Relaxed surfaces of ScSnRhMg (F-43m)

Miller indices refer to the conventional cell with roughly a = 6.5 Å. A slab's termination, or an adsorbate's site, needn't be the most stable one. Unless it was free, the lattice is the bulk crystal's, which may come from another functional.

A (100) slab (10 Mg, 10 Rh, 10 Sc and 10 Sn atoms), relaxed in PBEsol:
40
Lattice="6.5325 0 0 0 6.5325 0 0 0 31.2313" pbc="T T F"
Sn 3.754 0.449 7.667
Mg 5.903 2.722 7.793
Mg 2.759 3.721 7.899
Sc 0.234 6.166 7.852
Rh 1.582 1.521 9.043
Rh 4.904 4.922 9.171
Sc 0.226 3.459 10.511
Sc 3.002 6.291 10.461
Sn 3.461 3.024 10.614
Sn 6.352 0.191 10.685
Mg 4.867 4.884 12.214
Mg 1.667 1.624 12.283
Rh 1.629 4.903 12.335
Rh 4.9 1.634 12.475
Sn 0.006 3.283 13.942
Sc 0.004 6.509 13.947
Sc 3.262 3.28 13.968
Sn 3.267 6.502 13.967
Rh 1.63 1.63 15.579
Mg 4.919 1.63 15.553
Mg 1.618 4.896 15.645
Rh 4.907 4.896 15.619
Sc 3.275 0.014 17.23
Sn 3.27 3.236 17.231
Sn 6.531 0.017 17.256
Sc 0.001 3.243 17.251
Rh 1.637 4.901 18.723
Rh 4.908 1.637 18.863
Mg 4.87 4.89 18.915
Mg 1.67 1.618 18.984
Sn 0.185 3.457 20.513
Sn 3.076 6.29 20.584
Sc 6.311 0.193 20.687
Sc 3.535 3.025 20.737
Rh 1.633 1.656 22.027
Rh 4.955 4.787 22.155
Mg 3.778 0.455 23.299
Sc 6.303 2.9 23.345
Mg 0.634 5.988 23.404
Sn 2.783 3.715 23.531

A (100) slab (10 Mg, 10 Rh, 10 Sc and 10 Sn atoms), relaxed in PBEsol with the first 16 atoms held:
40
Lattice="4.6192 0 0 0 9.2384 0 0 0 29.5982" pbc="T T F"
Sn 0 0 12.349
Sc 2.31 2.31 12.349
Sn 0 4.619 12.349
Sc 2.31 6.929 12.349
Mg 2.31 0 13.983
Rh 0 2.31 13.983
Mg 2.31 4.619 13.983
Rh 0 6.929 13.983
Sc 0 0 15.616
Sn 2.31 2.31 15.616
Sc 0 4.619 15.616
Sn 2.31 6.929 15.616
Rh 2.31 0 17.249
Mg 0 2.31 17.249
Rh 2.31 4.619 17.249
Mg 0 6.929 17.249
Mg 2.31 6.296 6.384
Mg 2.31 0.154 7.02
Rh 0 7.052 7.694
Rh 0 1.972 7.77
Sc 0 4.672 8.668
Sn 2.31 2.436 8.977
Sn 2.31 6.994 9.16
Sc 0 9.234 9.163
Mg 0 2.431 10.605
Rh 2.31 4.648 10.721
Mg 0 6.803 10.673
Rh 2.31 0.033 10.837
Sn 0 0 18.882
Sc 2.31 2.307 18.882
Sn 0 4.619 18.881
Sc 2.31 6.927 18.882
Rh 0 2.309 20.475
Mg 2.31 4.615 20.536
Rh 0 6.93 20.476
Mg 2.31 9.236 20.537
Sn 2.31 2.306 22.247
Sc 0 4.611 22.226
Sn 2.31 6.924 22.245
Sc 0 9.231 22.225

A (100) slab (10 Mg, 10 Rh, 10 Sc and 10 Sn atoms), relaxed in PBEsol with the first 16 atoms held:
40
Lattice="4.6192 0 0 0 9.2384 0 0 0 29.5982" pbc="T T F"
Sn 0 0 12.349
Sc 2.31 2.31 12.349
Sn 0 4.619 12.349
Sc 2.31 6.929 12.349
Mg 2.31 0 13.983
Rh 0 2.31 13.983
Mg 2.31 4.619 13.983
Rh 0 6.929 13.983
Sc 0 0 15.616
Sn 2.31 2.31 15.616
Sc 0 4.619 15.616
Sn 2.31 6.929 15.616
Rh 2.31 0 17.249
Mg 0 2.31 17.249
Rh 2.31 4.619 17.249
Mg 0 6.929 17.249
Mg 2.31 6.197 6.397
Mg 2.31 0.091 7.027
Rh 0 7.045 7.676
Rh 0 1.973 7.767
Sc 0 4.653 8.666
Sn 2.31 2.407 8.984
Sn 2.31 6.991 9.148
Sc 0 9.229 9.164
Mg 0 2.427 10.61
Rh 2.31 4.64 10.713
Mg 0 6.796 10.666
Rh 2.31 0.029 10.832
Sn 0 0 18.883
Sc 2.31 2.308 18.884
Sn 0 4.619 18.883
Sc 2.31 6.928 18.885
Rh 0 2.31 20.476
Mg 2.31 4.616 20.541
Rh 0 6.931 20.477
Mg 2.31 9.236 20.542
Sn 2.31 2.306 22.249
Sc 0 4.614 22.231
Sn 2.31 6.924 22.249
Sc 0 9.232 22.231

A (310) slab (10 Mg, 10 Rh, 10 Sc and 10 Sn atoms), relaxed in PBEsol:
40
Lattice="6.5325 0 0 0 10.3288 0 0 0 24.1959" pbc="T T F"
Mg 5.943 6.91 6.77
Mg 2.455 7.724 7.245
Sn 3.216 0.173 7.303
Sc 0.204 0.057 7.668
Rh 1.377 5.279 7.849
Sc 3.011 3.117 8.063
Sn 6.289 3.185 8.332
Rh 4.809 8.465 8.57
Sn 3.394 6.132 9.436
Rh 1.556 1.235 9.547
Sc 0.079 6.393 9.549
Mg 4.618 1.165 9.57
Sc 2.943 9.196 10.23
Mg 1.633 4.005 10.359
Rh 4.663 3.979 10.538
Sn 6.486 9.394 10.469
Sc 6.407 2.056 11.631
Mg 4.817 7.442 11.582
Rh 1.486 7.326 11.72
Sn 3.131 2.066 11.802
Sn 6.397 5.164 12.394
Rh 4.752 10.233 12.476
Sc 3.141 5.174 12.565
Mg 1.55 10.117 12.614
Rh 1.397 3.251 13.658
Sn 3.22 8.165 13.727
Mg 4.899 3.226 13.837
Sc 6.209 8.363 13.966
Sc 3.345 0.837 14.647
Rh 4.823 5.996 14.649
Mg 1.352 6.065 14.626
Sn 0.128 1.098 14.76
Rh 1.543 9.094 15.626
Sn 3.023 4.046 15.864
Sc 6.278 4.114 16.133
Rh 4.643 1.951 16.346
Sc 3.47 7.174 16.528
Sn 6.482 7.057 16.893
Mg 5.722 9.835 16.951
Mg 2.677 0.32 17.426

A (311) slab (14 Mg, 14 Rh, 14 Sc and 14 Sn atoms), relaxed in PBEsol with the first 22 atoms held:
56
Lattice="8.0007 0 0 2.6669 8.8451 0 0 0 28.6874" pbc="T T F"
Rh 6.667 2.814 11.882
Rh 8.001 7.237 11.882
Sn 4 3.618 12.374
Sn 5.334 8.041 12.374
Mg 0 0 12.866
Mg 1.333 4.423 12.866
Sc 5.334 0.804 13.359
Sc 6.667 5.227 13.359
Rh 2.667 1.608 13.851
Rh 4 6.031 13.851
Sn 8.001 2.412 14.344
Sn 9.334 6.835 14.344
Mg 5.334 3.216 14.836
Mg 6.667 7.639 14.836
Sc 2.667 4.02 15.329
Sc 4 8.443 15.329
Rh 6.667 0.402 15.821
Rh 8.001 4.825 15.821
Sn 4 1.206 16.313
Sn 5.334 5.629 16.313
Mg 1.333 2.01 16.806
Mg 2.667 6.433 16.806
Sc 2.66 8.598 7.896
Mg 9.312 5.451 7.979
Mg 7.909 2.79 8.07
Rh 5.348 0.953 8.274
Sn 2.616 1.54 8.288
Rh 6.584 5.216 8.261
Sn 4.069 6.064 8.278
Sc 6.896 7.593 9.139
Sc 5.162 3.266 9.212
Rh 2.656 3.983 10.003
Rh 4.072 8.395 9.988
Sn 6.713 0.438 10.434
Sn 7.978 4.776 10.462
Mg 3.972 1.156 10.795
Mg 5.307 5.705 10.807
Sc 2.516 6.459 11.127
Sc 1.252 2.041 11.208
Sc 6.556 2.573 17.477
Sc 8.029 7.569 17.468
Rh 3.99 3.649 17.682
Rh 5.289 8.023 17.681
Sn 1.42 4.374 18.328
Sn 2.729 8.822 18.316
Mg 6.738 5.279 18.539
Sc 3.025 1.467 19.141
Sc 3.963 6.044 19.405
Rh 9.294 6.729 19.653
Rh 8.265 2.41 19.832
Sn 5.343 3.332 20.218
Sn 6.505 7.58 20.286
Mg 6.136 0.548 20.418
Mg 1.111 0.113 21.082
Mg 2.511 3.661 21.083
Sc 7.804 4.863 21.069

A (110) slab (7 Mg, 7 Rh, 7 Sc and 7 Sn atoms), relaxed in PBEsol:
28
Lattice="4.6192 0 0 0 6.5325 0 0 0 28.7576" pbc="T T F"
Mg 2.31 4.538 6.444
Sn 0 3.249 7.405
Sc 0 6.473 7.518
Rh 2.31 1.724 7.73
Sc 2.31 3.41 9.599
Sn 2.31 6.492 9.696
Mg 0 1.685 9.767
Rh 0 4.973 9.835
Mg 2.31 4.91 12.03
Sc 0 0.032 12.072
Rh 2.31 1.648 12.076
Sn 0 3.279 12.08
Sn 2.31 0.009 14.379
Mg 0 1.65 14.379
Sc 2.31 3.293 14.379
Rh 0 4.921 14.379
Sc 0 0.032 16.686
Rh 2.31 1.648 16.681
Sn 0 3.279 16.678
Mg 2.31 4.91 16.727
Rh 0 4.973 18.922
Mg 0 1.685 18.99
Sn 2.31 6.492 19.062
Sc 2.31 3.41 19.158
Rh 2.31 1.724 21.027
Sc 0 6.473 21.239
Sn 0 3.249 21.353
Mg 2.31 4.538 22.314

A (111) slab (12 Mg, 12 Rh, 12 Sc and 12 Sn atoms), relaxed in PBEsol with the first 18 atoms held:
48
Lattice="8.0007 0 0 4.0003 6.9288 0 0 0 29.0433" pbc="T T F"
Sn 5.334 0 12.164
Sn 1.333 2.31 12.164
Sn 5.334 4.619 12.164
Rh 0 0 13.107
Rh 4 2.31 13.107
Rh 8.001 4.619 13.107
Sc 2.667 0 14.05
Sc 6.667 2.31 14.05
Sc 2.667 4.619 14.05
Mg 5.334 0 14.993
Mg 1.333 2.31 14.993
Mg 5.334 4.619 14.993
Sn 0 0 15.936
Sn 4 2.31 15.936
Sn 8.001 4.619 15.936
Rh 2.667 0 16.879
Rh 6.667 2.31 16.879
Rh 2.667 4.619 16.879
Mg 7.348 -0.001 7.283
Mg 4.325 1.748 7.285
Mg 8.328 5.184 7.283
Sn 6.841 2.608 8.299
Sn 2.84 4.32 8.298
Sn 6.322 6.927 8.299
Rh 9.335 6.927 9.347
Rh 1.335 2.31 9.51
Rh 5.333 4.618 9.51
Sc 7.951 -0.001 10.215
Sc 4.025 2.266 10.217
Sc 8.026 4.662 10.215
Mg 2.685 4.588 11.15
Mg 2.631 -0.001 11.151
Mg 6.686 2.34 11.151
Sc 5.13 0.354 17.907
Sc 1.128 1.955 17.908
Sc 5.743 4.62 17.908
Mg 3.531 3.122 18.943
Mg 8.939 4.619 18.944
Mg 3.531 6.116 18.944
Sn 2.667 0.001 19.75
Sn 6.666 2.31 19.75
Rh 9.393 2.414 20.594
Rh 5.214 4.62 20.594
Rh 9.393 6.827 20.593
Sc 8.178 0.31 21.529
Sc 4.177 2.003 21.53
Sc 7.644 4.62 21.529
Sn 10.666 4.621 21.631
